Relaxed surfaces of MgN3Ti4C2 (P63/mmc)

Miller indices refer to the conventional cell with roughly a = 3.0 Å, c = 25.3 Å. A slab's termination, or an adsorbate's site, needn't be the most stable one. Unless it was free, the lattice is the bulk crystal's, which may come from another functional.

A (10-12) slab (12 C, 6 Mg, 18 N and 24 Ti atoms), relaxed in r2SCAN:
60
Lattice="3.0193 0 0 0 25.7324 0 0 0 25.7942" pbc="T T F"
N 1.51 18.125 7.672
Ti 0 16.737 8.081
C 1.51 15.379 8.574
Ti 0 19.245 8.572
N 1.51 0.069 9.175
Ti 0 14.011 9.286
C 1.51 20.328 9.551
N 1.51 12.705 9.773
Ti 0 0.833 9.997
N 0 17.68 9.977
Mg 0 11.207 10.317
Mg 1.51 24.235 10.468
Ti 1.51 16.224 10.581
Ti 0 21.301 10.713
N 1.51 9.75 10.893
Ti 1.51 18.796 11.1
C 1.51 2.101 11.178
C 0 14.853 11.158
N 0 25.217 11.538
Ti 0 8.621 11.568
N 1.51 22.458 11.572
Ti 1.51 13.429 11.715
C 1.51 7.098 12.093
C 0 19.882 12.147
Ti 0 2.999 12.166
N 0 12.169 12.379
Ti 1.51 0.505 12.574
N 1.51 17.172 12.57
Ti 0 5.868 12.749
Mg 1.51 10.741 12.897
Mg 0 23.607 12.897
Ti 0 15.614 13.045
N 1.51 4.309 13.224
Ti 1.51 20.976 13.22
N 0 9.312 13.415
C 0 1.599 13.647
Ti 0 18.482 13.628
C 1.51 14.384 13.701
Ti 1.51 8.053 14.079
Ti 0 12.86 14.226
N 1.51 24.756 14.222
N 0 21.997 14.256
C 0 6.629 14.637
C 1.51 19.38 14.616
Ti 1.51 2.685 14.694
N 1.51 11.731 14.901
Ti 0 0.18 15.081
Ti 1.51 5.257 15.213
Mg 1.51 22.979 15.327
Mg 0 10.274 15.477
N 0 3.801 15.817
Ti 0 20.648 15.798
N 1.51 8.776 16.021
C 1.51 1.153 16.243
Ti 0 7.47 16.508
N 1.51 21.413 16.619
Ti 0 2.237 17.222
C 1.51 6.102 17.22
Ti 0 4.744 17.714
N 1.51 3.356 18.122

A (10-12) slab with H added as an adsorbate (24 C, 1 H, 12 Mg, 36 N and 48 Ti atoms), relaxed in r2SCAN with the first 92 atoms held:
121
Lattice="6.0385 0 0 0 25.7324 0 0 0 25.7942" pbc="T T F"
N 1.51 18.125 6.422
N 4.529 18.125 6.422
Ti 0 16.737 6.831
Ti 3.019 16.737 6.831
C 1.51 15.379 7.324
C 4.529 15.379 7.324
Ti 0 19.245 7.322
Ti 3.019 19.245 7.322
N 1.51 0.069 7.925
N 4.529 0.069 7.925
Ti 0 14.011 8.036
Ti 3.019 14.011 8.036
C 1.51 20.328 8.301
C 4.529 20.328 8.301
N 1.51 12.705 8.523
N 4.529 12.705 8.523
Ti 0 0.833 8.747
Ti 3.019 0.833 8.747
N 0 17.68 8.727
N 3.019 17.68 8.727
Mg 0 11.207 9.067
Mg 3.019 11.207 9.067
Mg 1.51 24.235 9.218
Mg 4.529 24.235 9.218
Ti 1.51 16.224 9.331
Ti 4.529 16.224 9.331
Ti 0 21.301 9.463
Ti 3.019 21.301 9.463
N 1.51 9.75 9.643
N 4.529 9.75 9.643
C 1.51 2.101 9.928
C 4.529 2.101 9.928
C 0 14.853 9.908
C 3.019 14.853 9.908
Ti 1.51 18.796 9.85
Ti 4.529 18.796 9.85
Ti 0 8.621 10.318
Ti 3.019 8.621 10.318
N 1.51 22.458 10.322
N 4.529 22.458 10.322
N 0 25.217 10.288
N 3.019 25.217 10.288
Ti 1.51 13.429 10.465
Ti 4.529 13.429 10.465
C 1.51 7.098 10.843
C 4.529 7.098 10.843
Ti 0 2.999 10.916
Ti 3.019 2.999 10.916
C 0 19.882 10.897
C 3.019 19.882 10.897
N 0 12.169 11.129
N 3.019 12.169 11.129
Ti 1.51 0.505 11.324
Ti 4.529 0.505 11.324
N 1.51 17.172 11.32
N 4.529 17.172 11.32
Ti 0 5.868 11.499
Ti 3.019 5.868 11.499
Mg 1.51 10.741 11.647
Mg 4.529 10.741 11.647
Mg 0 23.607 11.647
Mg 3.019 23.607 11.647
Ti 0 15.614 11.795
Ti 3.019 15.614 11.795
N 1.51 4.309 11.974
N 4.529 4.309 11.974
Ti 1.51 20.976 11.97
Ti 4.529 20.976 11.97
N 0 9.312 12.165
N 3.019 9.312 12.165
C 0 1.599 12.397
C 3.019 1.599 12.397
Ti 0 18.482 12.378
Ti 3.019 18.482 12.378
C 1.51 14.384 12.451
C 4.529 14.384 12.451
Ti 1.51 8.053 12.829
Ti 4.529 8.053 12.829
Ti 0 12.86 12.976
Ti 3.019 12.86 12.976
N 0 21.997 13.006
N 3.019 21.997 13.006
N 1.51 24.756 12.972
N 4.529 24.756 12.972
Ti 1.51 2.685 13.444
Ti 4.529 2.685 13.444
C 0 6.629 13.387
C 3.019 6.629 13.387
C 1.51 19.38 13.366
C 4.529 19.38 13.366
N 1.51 11.731 13.651
N 4.529 11.731 13.651
Ti 0 0.187 13.836
Ti 3.019 0.187 13.836
Ti 1.51 5.257 13.963
Ti 4.529 5.257 13.963
Mg 1.51 22.991 14.068
Mg 4.529 22.992 14.055
Mg 0 10.272 14.226
Mg 3.019 10.272 14.226
Ti 0.052 20.62 14.474
Ti 2.968 20.62 14.474
N 0 3.801 14.569
N 3.019 3.801 14.569
N 1.51 8.778 14.771
N 4.529 8.778 14.771
C 1.51 1.148 14.997
C 4.529 1.148 14.998
Ti 0 7.47 15.258
Ti 3.019 7.47 15.258
N 1.51 21.366 15.373
N 4.529 21.454 15.449
Ti 0 2.243 15.972
Ti 3.019 2.243 15.972
C 1.51 6.105 15.972
C 4.529 6.105 15.972
H 4.529 21.653 16.443
Ti 0 4.747 16.462
Ti 3.019 4.747 16.462
N 1.51 3.355 16.875
N 4.529 3.356 16.876

A (10-12) slab with Cl added as an adsorbate (24 C, 1 Cl, 12 Mg, 36 N and 48 Ti atoms), relaxed in r2SCAN with the first 92 atoms held:
121
Lattice="6.0385 0 0 0 25.7324 0 0 0 25.7942" pbc="T T F"
N 1.51 18.125 6.422
N 4.529 18.125 6.422
Ti 0 16.737 6.831
Ti 3.019 16.737 6.831
C 1.51 15.379 7.324
C 4.529 15.379 7.324
Ti 0 19.245 7.322
Ti 3.019 19.245 7.322
N 1.51 0.069 7.925
N 4.529 0.069 7.925
Ti 0 14.011 8.036
Ti 3.019 14.011 8.036
C 1.51 20.328 8.301
C 4.529 20.328 8.301
N 1.51 12.705 8.523
N 4.529 12.705 8.523
Ti 0 0.833 8.747
Ti 3.019 0.833 8.747
N 0 17.68 8.727
N 3.019 17.68 8.727
Mg 0 11.207 9.067
Mg 3.019 11.207 9.067
Mg 1.51 24.235 9.218
Mg 4.529 24.235 9.218
Ti 1.51 16.224 9.331
Ti 4.529 16.224 9.331
Ti 0 21.301 9.463
Ti 3.019 21.301 9.463
N 1.51 9.75 9.643
N 4.529 9.75 9.643
C 1.51 2.101 9.928
C 4.529 2.101 9.928
C 0 14.853 9.908
C 3.019 14.853 9.908
Ti 1.51 18.796 9.85
Ti 4.529 18.796 9.85
Ti 0 8.621 10.318
Ti 3.019 8.621 10.318
N 1.51 22.458 10.322
N 4.529 22.458 10.322
N 0 25.217 10.288
N 3.019 25.217 10.288
Ti 1.51 13.429 10.465
Ti 4.529 13.429 10.465
C 1.51 7.098 10.843
C 4.529 7.098 10.843
Ti 0 2.999 10.916
Ti 3.019 2.999 10.916
C 0 19.882 10.897
C 3.019 19.882 10.897
N 0 12.169 11.129
N 3.019 12.169 11.129
Ti 1.51 0.505 11.324
Ti 4.529 0.505 11.324
N 1.51 17.172 11.32
N 4.529 17.172 11.32
Ti 0 5.868 11.499
Ti 3.019 5.868 11.499
Mg 1.51 10.741 11.647
Mg 4.529 10.741 11.647
Mg 0 23.607 11.647
Mg 3.019 23.607 11.647
Ti 0 15.614 11.795
Ti 3.019 15.614 11.795
N 1.51 4.309 11.974
N 4.529 4.309 11.974
Ti 1.51 20.976 11.97
Ti 4.529 20.976 11.97
N 0 9.312 12.165
N 3.019 9.312 12.165
C 0 1.599 12.397
C 3.019 1.599 12.397
Ti 0 18.482 12.378
Ti 3.019 18.482 12.378
C 1.51 14.384 12.451
C 4.529 14.384 12.451
Ti 1.51 8.053 12.829
Ti 4.529 8.053 12.829
Ti 0 12.86 12.976
Ti 3.019 12.86 12.976
N 0 21.997 13.006
N 3.019 21.997 13.006
N 1.51 24.756 12.972
N 4.529 24.756 12.972
Ti 1.51 2.685 13.444
Ti 4.529 2.685 13.444
C 0 6.629 13.387
C 3.019 6.629 13.387
C 1.51 19.38 13.366
C 4.529 19.38 13.366
N 1.51 11.731 13.651
N 4.529 11.731 13.651
Ti 3.019 0.171 13.814
Ti 0 0.11 13.892
Ti 1.509 5.261 13.964
Ti 4.529 5.261 13.964
Mg 0 10.276 14.228
Mg 3.019 10.275 14.228
Mg 1.453 22.991 14.204
Mg 4.585 22.991 14.204
Ti 0 20.591 14.542
Ti 3.02 20.624 14.529
N 0 3.811 14.568
N 3.019 3.815 14.565
N 1.51 8.779 14.769
N 4.529 8.779 14.769
C 1.523 1.205 14.974
C 4.515 1.205 14.973
Ti 0 7.474 15.258
Ti 3.019 7.472 15.258
N 1.509 21.298 15.384
N 4.53 21.298 15.384
Cl 0 24.17 15.818
Ti 0 2.247 15.97
Ti 3.019 2.241 15.961
C 1.51 6.109 15.968
C 4.528 6.109 15.968
Ti 3.02 4.748 16.468
Ti 0 4.75 16.467
N 1.507 3.369 16.874
N 4.53 3.369 16.874

A (10-12) slab with Cl added as an adsorbate (24 C, 1 Cl, 12 Mg, 36 N and 48 Ti atoms), relaxed in r2SCAN with the first 92 atoms held:
121
Lattice="6.0385 0 0 0 25.7324 0 0 0 25.7942" pbc="T T F"
N 1.51 18.125 6.422
N 4.529 18.125 6.422
Ti 0 16.737 6.831
Ti 3.019 16.737 6.831
C 1.51 15.379 7.324
C 4.529 15.379 7.324
Ti 0 19.245 7.322
Ti 3.019 19.245 7.322
N 1.51 0.069 7.925
N 4.529 0.069 7.925
Ti 0 14.011 8.036
Ti 3.019 14.011 8.036
C 1.51 20.328 8.301
C 4.529 20.328 8.301
N 1.51 12.705 8.523
N 4.529 12.705 8.523
Ti 0 0.833 8.747
Ti 3.019 0.833 8.747
N 0 17.68 8.727
N 3.019 17.68 8.727
Mg 0 11.207 9.067
Mg 3.019 11.207 9.067
Mg 1.51 24.235 9.218
Mg 4.529 24.235 9.218
Ti 1.51 16.224 9.331
Ti 4.529 16.224 9.331
Ti 0 21.301 9.463
Ti 3.019 21.301 9.463
N 1.51 9.75 9.643
N 4.529 9.75 9.643
C 1.51 2.101 9.928
C 4.529 2.101 9.928
C 0 14.853 9.908
C 3.019 14.853 9.908
Ti 1.51 18.796 9.85
Ti 4.529 18.796 9.85
Ti 0 8.621 10.318
Ti 3.019 8.621 10.318
N 1.51 22.458 10.322
N 4.529 22.458 10.322
N 0 25.217 10.288
N 3.019 25.217 10.288
Ti 1.51 13.429 10.465
Ti 4.529 13.429 10.465
C 1.51 7.098 10.843
C 4.529 7.098 10.843
Ti 0 2.999 10.916
Ti 3.019 2.999 10.916
C 0 19.882 10.897
C 3.019 19.882 10.897
N 0 12.169 11.129
N 3.019 12.169 11.129
Ti 1.51 0.505 11.324
Ti 4.529 0.505 11.324
N 1.51 17.172 11.32
N 4.529 17.172 11.32
Ti 0 5.868 11.499
Ti 3.019 5.868 11.499
Mg 1.51 10.741 11.647
Mg 4.529 10.741 11.647
Mg 0 23.607 11.647
Mg 3.019 23.607 11.647
Ti 0 15.614 11.795
Ti 3.019 15.614 11.795
N 1.51 4.309 11.974
N 4.529 4.309 11.974
Ti 1.51 20.976 11.97
Ti 4.529 20.976 11.97
N 0 9.312 12.165
N 3.019 9.312 12.165
C 0 1.599 12.397
C 3.019 1.599 12.397
Ti 0 18.482 12.378
Ti 3.019 18.482 12.378
C 1.51 14.384 12.451
C 4.529 14.384 12.451
Ti 1.51 8.053 12.829
Ti 4.529 8.053 12.829
Ti 0 12.86 12.976
Ti 3.019 12.86 12.976
N 0 21.997 13.006
N 3.019 21.997 13.006
N 1.51 24.756 12.972
N 4.529 24.756 12.972
Ti 1.51 2.685 13.444
Ti 4.529 2.685 13.444
C 0 6.629 13.387
C 3.019 6.629 13.387
C 1.51 19.38 13.366
C 4.529 19.38 13.366
N 1.51 11.731 13.651
N 4.529 11.731 13.651
Ti 3.019 0.189 13.842
Ti 0 0.199 13.853
Ti 1.482 5.249 14.003
Ti 4.556 5.249 14.003
Mg 1.51 22.983 14.076
Mg 4.529 22.983 14.076
Mg 0 10.278 14.232
Mg 3.019 10.278 14.23
N 0 3.77 14.439
Ti 0 20.649 14.549
Ti 3.019 20.649 14.549
N 3.019 3.819 14.568
N 1.514 8.775 14.765
N 4.524 8.775 14.765
C 1.514 1.192 14.991
C 4.524 1.192 14.99
Ti 0 7.478 15.26
Ti 3.019 7.479 15.27
N 1.51 21.415 15.367
N 4.529 21.415 15.367
Ti 3.019 2.283 15.963
Ti 0 2.388 15.953
C 1.507 6.117 15.965
C 4.531 6.117 15.965
Ti 3.019 4.796 16.487
N 1.486 3.424 16.854
N 4.551 3.424 16.854
Ti 0.001 4.909 16.912
Cl 0.001 5.663 19.028

A (10-12) slab (24 C, 12 Mg, 36 N and 48 Ti atoms), relaxed in HSE06+D4 with the first 92 atoms held:
120
Lattice="6.0385 0 0 0 25.7324 0 0 0 25.7942" pbc="T T F"
N 1.51 18.125 6.422
N 4.529 18.125 6.422
Ti 0 16.737 6.831
Ti 3.019 16.737 6.831
C 1.51 15.379 7.324
C 4.529 15.379 7.324
Ti 0 19.245 7.322
Ti 3.019 19.245 7.322
N 1.51 0.069 7.925
N 4.529 0.069 7.925
Ti 0 14.011 8.036
Ti 3.019 14.011 8.036
C 1.51 20.328 8.301
C 4.529 20.328 8.301
N 1.51 12.705 8.523
N 4.529 12.705 8.523
Ti 0 0.833 8.747
Ti 3.019 0.833 8.747
N 0 17.68 8.727
N 3.019 17.68 8.727
Mg 0 11.207 9.067
Mg 3.019 11.207 9.067
Mg 1.51 24.235 9.218
Mg 4.529 24.235 9.218
Ti 1.51 16.224 9.331
Ti 4.529 16.224 9.331
Ti 0 21.301 9.463
Ti 3.019 21.301 9.463
N 1.51 9.75 9.643
N 4.529 9.75 9.643
C 1.51 2.101 9.928
C 4.529 2.101 9.928
C 0 14.853 9.908
C 3.019 14.853 9.908
Ti 1.51 18.796 9.85
Ti 4.529 18.796 9.85
Ti 0 8.621 10.318
Ti 3.019 8.621 10.318
N 1.51 22.458 10.322
N 4.529 22.458 10.322
N 0 25.217 10.288
N 3.019 25.217 10.288
Ti 1.51 13.429 10.465
Ti 4.529 13.429 10.465
C 1.51 7.098 10.843
C 4.529 7.098 10.843
Ti 0 2.999 10.916
Ti 3.019 2.999 10.916
C 0 19.882 10.897
C 3.019 19.882 10.897
N 0 12.169 11.129
N 3.019 12.169 11.129
Ti 1.51 0.505 11.324
Ti 4.529 0.505 11.324
N 1.51 17.172 11.32
N 4.529 17.172 11.32
Ti 0 5.868 11.499
Ti 3.019 5.868 11.499
Mg 1.51 10.741 11.647
Mg 4.529 10.741 11.647
Mg 0 23.607 11.647
Mg 3.019 23.607 11.647
Ti 0 15.614 11.795
Ti 3.019 15.614 11.795
N 1.51 4.309 11.974
N 4.529 4.309 11.974
Ti 1.51 20.976 11.97
Ti 4.529 20.976 11.97
N 0 9.312 12.165
N 3.019 9.312 12.165
C 0 1.599 12.397
C 3.019 1.599 12.397
Ti 0 18.482 12.378
Ti 3.019 18.482 12.378
C 1.51 14.384 12.451
C 4.529 14.384 12.451
Ti 1.51 8.053 12.829
Ti 4.529 8.053 12.829
Ti 0 12.86 12.976
Ti 3.019 12.86 12.976
N 0 21.997 13.006
N 3.019 21.997 13.006
N 1.51 24.756 12.972
N 4.529 24.756 12.972
Ti 1.51 2.685 13.444
Ti 4.529 2.685 13.444
C 0 6.629 13.387
C 3.019 6.629 13.387
C 1.51 19.38 13.366
C 4.529 19.38 13.366
N 1.51 11.731 13.651
N 4.529 11.731 13.651
Ti 0 0.183 13.803
Ti 3.019 0.183 13.803
Ti 1.51 5.25 13.927
Ti 4.529 5.25 13.927
Mg 1.51 22.976 14.062
Mg 4.529 22.976 14.062
Mg 0 10.264 14.201
Mg 3.019 10.264 14.201
N 0 3.8 14.529
N 3.019 3.8 14.529
Ti 0 20.654 14.529
Ti 3.019 20.654 14.529
N 1.51 8.741 14.754
N 4.529 8.741 14.754
C 1.51 1.167 14.964
C 4.529 1.167 14.964
Ti 0 7.454 15.222
Ti 3.019 7.454 15.222
N 1.51 21.402 15.337
N 4.529 21.402 15.337
Ti 0 2.234 15.932
Ti 3.019 2.234 15.932
C 1.51 6.075 15.926
C 4.529 6.075 15.926
Ti 0 4.745 16.409
Ti 3.019 4.745 16.409
N 1.51 3.352 16.807
N 4.529 3.352 16.807

A (10-12) slab with H added as an adsorbate (24 C, 1 H, 12 Mg, 36 N and 48 Ti atoms), relaxed in HSE06+D4 with the first 92 atoms held:
121
Lattice="6.0385 0 0 0 25.7324 0 0 0 25.7942" pbc="T T F"
N 1.51 18.125 6.422
N 4.529 18.125 6.422
Ti 0 16.737 6.831
Ti 3.019 16.737 6.831
C 1.51 15.379 7.324
C 4.529 15.379 7.324
Ti 0 19.245 7.322
Ti 3.019 19.245 7.322
N 1.51 0.069 7.925
N 4.529 0.069 7.925
Ti 0 14.011 8.036
Ti 3.019 14.011 8.036
C 1.51 20.328 8.301
C 4.529 20.328 8.301
N 1.51 12.705 8.523
N 4.529 12.705 8.523
Ti 0 0.833 8.747
Ti 3.019 0.833 8.747
N 0 17.68 8.727
N 3.019 17.68 8.727
Mg 0 11.207 9.067
Mg 3.019 11.207 9.067
Mg 1.51 24.235 9.218
Mg 4.529 24.235 9.218
Ti 1.51 16.224 9.331
Ti 4.529 16.224 9.331
Ti 0 21.301 9.463
Ti 3.019 21.301 9.463
N 1.51 9.75 9.643
N 4.529 9.75 9.643
C 1.51 2.101 9.928
C 4.529 2.101 9.928
C 0 14.853 9.908
C 3.019 14.853 9.908
Ti 1.51 18.796 9.85
Ti 4.529 18.796 9.85
Ti 0 8.621 10.318
Ti 3.019 8.621 10.318
N 1.51 22.458 10.322
N 4.529 22.458 10.322
N 0 25.217 10.288
N 3.019 25.217 10.288
Ti 1.51 13.429 10.465
Ti 4.529 13.429 10.465
C 1.51 7.098 10.843
C 4.529 7.098 10.843
Ti 0 2.999 10.916
Ti 3.019 2.999 10.916
C 0 19.882 10.897
C 3.019 19.882 10.897
N 0 12.169 11.129
N 3.019 12.169 11.129
Ti 1.51 0.505 11.324
Ti 4.529 0.505 11.324
N 1.51 17.172 11.32
N 4.529 17.172 11.32
Ti 0 5.868 11.499
Ti 3.019 5.868 11.499
Mg 1.51 10.741 11.647
Mg 4.529 10.741 11.647
Mg 0 23.607 11.647
Mg 3.019 23.607 11.647
Ti 0 15.614 11.795
Ti 3.019 15.614 11.795
N 1.51 4.309 11.974
N 4.529 4.309 11.974
Ti 1.51 20.976 11.97
Ti 4.529 20.976 11.97
N 0 9.312 12.165
N 3.019 9.312 12.165
C 0 1.599 12.397
C 3.019 1.599 12.397
Ti 0 18.482 12.378
Ti 3.019 18.482 12.378
C 1.51 14.384 12.451
C 4.529 14.384 12.451
Ti 1.51 8.053 12.829
Ti 4.529 8.053 12.829
Ti 0 12.86 12.976
Ti 3.019 12.86 12.976
N 0 21.997 13.006
N 3.019 21.997 13.006
N 1.51 24.756 12.972
N 4.529 24.756 12.972
Ti 1.51 2.685 13.444
Ti 4.529 2.685 13.444
C 0 6.629 13.387
C 3.019 6.629 13.387
C 1.51 19.38 13.366
C 4.529 19.38 13.366
N 1.51 11.731 13.651
N 4.529 11.731 13.651
Ti 0 0.19 13.808
Ti 3.019 0.19 13.808
Ti 1.51 5.25 13.927
Ti 4.529 5.25 13.927
Mg 1.51 22.989 14.049
Mg 4.529 22.991 14.038
Mg 0 10.263 14.199
Mg 3.019 10.263 14.199
N 0 3.801 14.531
N 3.019 3.801 14.531
Ti 0.056 20.621 14.454
Ti 2.963 20.621 14.454
N 1.51 8.743 14.754
N 4.529 8.743 14.753
C 1.51 1.163 14.967
C 4.529 1.163 14.967
Ti 0 7.456 15.222
Ti 3.019 7.456 15.222
N 1.51 21.358 15.338
N 4.529 21.443 15.417
Ti 0 2.242 15.932
Ti 3.019 2.242 15.932
C 1.51 6.077 15.928
C 4.529 6.078 15.928
Ti 0 4.749 16.407
Ti 3.019 4.749 16.407
H 4.529 21.641 16.409
N 1.51 3.354 16.81
N 4.529 3.354 16.81

A (10-12) slab with Cl added as an adsorbate (24 C, 1 Cl, 12 Mg, 36 N and 48 Ti atoms), relaxed in HSE06+D4 with the first 92 atoms held:
121
Lattice="6.0385 0 0 0 25.7324 0 0 0 25.7942" pbc="T T F"
N 1.51 18.125 6.422
N 4.529 18.125 6.422
Ti 0 16.737 6.831
Ti 3.019 16.737 6.831
C 1.51 15.379 7.324
C 4.529 15.379 7.324
Ti 0 19.245 7.322
Ti 3.019 19.245 7.322
N 1.51 0.069 7.925
N 4.529 0.069 7.925
Ti 0 14.011 8.036
Ti 3.019 14.011 8.036
C 1.51 20.328 8.301
C 4.529 20.328 8.301
N 1.51 12.705 8.523
N 4.529 12.705 8.523
Ti 0 0.833 8.747
Ti 3.019 0.833 8.747
N 0 17.68 8.727
N 3.019 17.68 8.727
Mg 0 11.207 9.067
Mg 3.019 11.207 9.067
Mg 1.51 24.235 9.218
Mg 4.529 24.235 9.218
Ti 1.51 16.224 9.331
Ti 4.529 16.224 9.331
Ti 0 21.301 9.463
Ti 3.019 21.301 9.463
N 1.51 9.75 9.643
N 4.529 9.75 9.643
C 1.51 2.101 9.928
C 4.529 2.101 9.928
C 0 14.853 9.908
C 3.019 14.853 9.908
Ti 1.51 18.796 9.85
Ti 4.529 18.796 9.85
Ti 0 8.621 10.318
Ti 3.019 8.621 10.318
N 1.51 22.458 10.322
N 4.529 22.458 10.322
N 0 25.217 10.288
N 3.019 25.217 10.288
Ti 1.51 13.429 10.465
Ti 4.529 13.429 10.465
C 1.51 7.098 10.843
C 4.529 7.098 10.843
Ti 0 2.999 10.916
Ti 3.019 2.999 10.916
C 0 19.882 10.897
C 3.019 19.882 10.897
N 0 12.169 11.129
N 3.019 12.169 11.129
Ti 1.51 0.505 11.324
Ti 4.529 0.505 11.324
N 1.51 17.172 11.32
N 4.529 17.172 11.32
Ti 0 5.868 11.499
Ti 3.019 5.868 11.499
Mg 1.51 10.741 11.647
Mg 4.529 10.741 11.647
Mg 0 23.607 11.647
Mg 3.019 23.607 11.647
Ti 0 15.614 11.795
Ti 3.019 15.614 11.795
N 1.51 4.309 11.974
N 4.529 4.309 11.974
Ti 1.51 20.976 11.97
Ti 4.529 20.976 11.97
N 0 9.312 12.165
N 3.019 9.312 12.165
C 0 1.599 12.397
C 3.019 1.599 12.397
Ti 0 18.482 12.378
Ti 3.019 18.482 12.378
C 1.51 14.384 12.451
C 4.529 14.384 12.451
Ti 1.51 8.053 12.829
Ti 4.529 8.053 12.829
Ti 0 12.86 12.976
Ti 3.019 12.86 12.976
N 0 21.997 13.006
N 3.019 21.997 13.006
N 1.51 24.756 12.972
N 4.529 24.756 12.972
Ti 1.51 2.685 13.444
Ti 4.529 2.685 13.444
C 0 6.629 13.387
C 3.019 6.629 13.387
C 1.51 19.38 13.366
C 4.529 19.38 13.366
N 1.51 11.731 13.651
N 4.529 11.731 13.651
Ti 3.019 0.175 13.788
Ti 0 0.111 13.859
Ti 1.508 5.25 13.927
Ti 4.531 5.25 13.927
Mg 0 10.264 14.203
Mg 3.019 10.264 14.203
Mg 1.453 22.99 14.186
Mg 4.585 22.99 14.186
N 0 3.808 14.528
N 3.019 3.812 14.525
Ti 0 20.604 14.526
Ti 3.02 20.633 14.514
N 1.51 8.741 14.749
N 4.529 8.741 14.749
C 1.524 1.214 14.947
C 4.514 1.214 14.947
Ti 0 7.453 15.223
Ti 3.019 7.45 15.225
N 1.51 21.295 15.352
N 4.53 21.295 15.352
Cl 0 24.19 15.781
Ti 0 2.238 15.931
Ti 3.019 2.23 15.923
C 1.51 6.077 15.922
C 4.528 6.077 15.922
Ti 0 4.741 16.413
Ti 3.02 4.738 16.411
N 1.506 3.365 16.809
N 4.531 3.365 16.809
